Relaxed surfaces of Fe3Sn2 (R-3m)

Miller indices refer to the conventional cell with roughly a = 5.2 Å, c = 19.5 Å. A slab's termination, or an adsorbate's site, needn't be the most stable one. Unless it was free, the lattice is the bulk crystal's, which may come from another functional.

A (0001) slab (12 Fe and 8 Sn atoms, net moment 24.1 μB), relaxed in PBEsol with the first 6 atoms held:
20
Lattice="5.246 0 0 -2.623 4.5432 0 0 0 25.2502" pbc="T T F"
Fe 0 1.453 11.457
Fe -1.365 3.817 11.457
Fe 1.365 3.817 11.457
Sn 2.623 1.514 11.631
Sn 0 3.029 13.619
Sn 0 0 13.716
Sn 0 0 7.081
Sn 2.623 1.514 7.18
Sn 0 3.029 9.216
Fe 1.261 0.728 9.407
Fe 3.985 0.728 9.407
Fe 2.623 3.087 9.407
Sn 2.623 1.514 15.54
Fe 0 1.556 15.876
Fe -1.276 3.765 15.876
Fe 1.276 3.765 15.876
Fe -1.294 2.282 17.801
Fe 1.294 2.282 17.801
Fe 0 4.523 17.801
Sn 0 0 18.301

A (10-11) slab (18 Fe and 12 Sn atoms, net moment 34.6 μB), relaxed in PBEsol:
30
Lattice="5.246 0 0 -2.623 6.6539 0 0 0 26.6248" pbc="T T F"
Sn 0 3.387 7.034
Fe 2.623 3.389 7.498
Sn 2.623 5.985 7.97
Fe 1.374 1.627 8.502
Fe 3.872 1.627 8.502
Fe -1.327 3.935 9.41
Fe 1.327 3.935 9.41
Sn 0 6.212 9.517
Fe 2.623 2.116 10.585
Sn 0 1.919 10.681
Sn 2.623 4.68 11.546
Fe 0 4.502 11.658
Sn 2.623 0.366 12.537
Fe 1.266 2.674 12.852
Fe 3.98 2.674 12.852
Fe -1.266 5.014 13.772
Fe 1.266 5.014 13.772
Sn 0 0.668 14.088
Fe 0 3.186 14.966
Sn 2.623 3.008 15.079
Sn 0 5.769 15.944
Fe 2.623 5.572 16.04
Sn 0 1.476 17.108
Fe -1.327 3.753 17.215
Fe 1.327 3.753 17.215
Fe -1.374 6.061 18.122
Fe 1.374 6.061 18.122
Sn 2.623 1.703 18.654
Fe 2.623 4.299 19.126
Sn 0 4.301 19.591

A (01-12) slab (18 Fe and 12 Sn atoms, net moment 36.2 μB), relaxed in PBEsol:
30
Lattice="5.246 0 0 0 7.1523 0 0 0 24.9022" pbc="T T F"
Sn 0 2 6.976
Fe 2.623 2.03 7.441
Sn 2.623 6.579 7.417
Fe 1.438 4.148 7.577
Fe 3.808 4.148 7.577
Sn 0 5.931 8.874
Fe 1.262 1.089 9.267
Fe 3.984 1.089 9.267
Fe 0 3.217 9.512
Sn 2.623 3.452 9.746
Fe 0 0.128 11.235
Sn 2.623 7.092 11.183
Fe 1.235 2.264 11.563
Fe 4.011 2.264 11.563
Sn 0 4.656 11.732
Sn 2.623 3.876 13.17
Fe 1.388 6.268 13.339
Fe 3.858 6.268 13.339
Fe 2.623 1.253 13.668
Sn 0 1.441 13.719
Sn 0 5.081 15.156
Fe 2.623 5.316 15.39
Fe 1.361 0.292 15.635
Fe 3.885 0.292 15.635
Sn 2.623 2.602 16.028
Fe 1.185 4.385 17.325
Fe 4.061 4.385 17.325
Sn 0 1.953 17.485
Fe 0 6.503 17.462
Sn 2.623 6.532 17.927

A (02-21) slab (30 Fe and 20 Sn atoms, net moment 58.4 μB), relaxed in PBEsol:
50
Lattice="5.246 0 0 -2.623 13.0468 0 0 0 24.7979" pbc="T T F"
Sn 0 12.873 7.14
Sn 2.623 4.061 7.466
Fe -1.23 10.55 7.81
Fe 1.23 10.55 7.81
Fe 0 3.852 7.888
Sn 2.623 8.295 7.947
Fe 1.255 1.898 8.233
Fe 3.991 1.898 8.233
Fe 0 8.561 8.338
Sn 2.623 12.667 8.497
Sn 0 6.112 9.158
Fe 1.296 3.792 9.893
Fe 3.95 3.792 9.893
Fe 2.623 10.308 9.933
Sn 0 10.595 10.065
Sn 2.623 1.47 10.37
Fe 0 1.674 10.356
Fe -1.361 8.197 10.403
Fe 1.361 8.197 10.403
Sn 2.623 5.877 10.833
Sn 2.623 12.382 11.607
Fe 2.623 3.542 12.227
Sn 0 3.745 12.182
Fe -1.374 10.059 12.158
Fe 1.374 10.059 12.158
Fe 1.374 1.406 12.64
Fe 3.872 1.406 12.64
Sn 0 7.72 12.616
Fe 2.623 7.923 12.571
Sn 0 12.129 13.191
Sn 2.623 5.587 13.965
Fe 1.361 3.268 14.395
Fe 3.885 3.268 14.395
Fe 0 9.791 14.442
Sn 2.623 9.995 14.427
Sn 0 0.87 14.733
Fe 2.623 1.156 14.865
Fe -1.296 7.673 14.905
Fe 1.296 7.673 14.905
Sn 0 5.353 15.64
Sn 0 11.844 16.301
Fe 0 2.904 16.46
Fe -1.255 9.567 16.564
Fe 1.255 9.567 16.564
Sn 2.623 3.17 16.851
Fe 0 7.613 16.91
Fe 1.23 0.915 16.988
Fe 4.016 0.915 16.988
Sn 2.623 7.404 17.332
Sn 2.623 11.639 17.658

A (0001) slab (24 Fe and 16 Sn atoms, net moment 45.8 μB), relaxed in PBEsol:
40
Lattice="5.246 0 0 0 9.0863 0 0 0 27.3349" pbc="T T F"
Sn 0 8.954 7.246
Sn 2.623 1.582 7.287
Sn 0 3.048 9.108
Sn 2.623 7.554 9.113
Fe 1.261 0.725 9.477
Fe 3.985 0.725 9.477
Fe 2.623 3.113 9.469
Fe 1.339 5.288 9.543
Fe 3.907 5.288 9.543
Fe 0 7.582 9.495
Fe 0 1.472 11.455
Fe 1.34 3.808 11.472
Fe 3.906 3.808 11.472
Fe 2.623 6.024 11.483
Fe 1.273 8.346 11.462
Fe 3.973 8.346 11.462
Sn 2.623 1.516 11.679
Sn 0 6.064 11.801
Sn 0 3.018 13.642
Sn 2.623 7.585 13.639
Sn 0 0.011 13.693
Sn 2.623 4.53 13.696
Sn 0 6.051 15.534
Sn 2.623 1.513 15.656
Fe 0 1.557 15.879
Fe 1.273 3.769 15.873
Fe 3.973 3.769 15.873
Fe 2.623 6.091 15.852
Fe 1.34 8.307 15.863
Fe 3.906 8.307 15.863
Fe 0 4.533 17.84
Fe 1.339 6.827 17.792
Fe 3.907 6.827 17.792
Fe 1.261 2.304 17.858
Fe 3.985 2.304 17.858
Fe 2.623 9.002 17.866
Sn 2.623 4.561 18.222
Sn 0 9.067 18.227
Sn 2.623 1.447 20.048
Sn 0 3.161 20.089
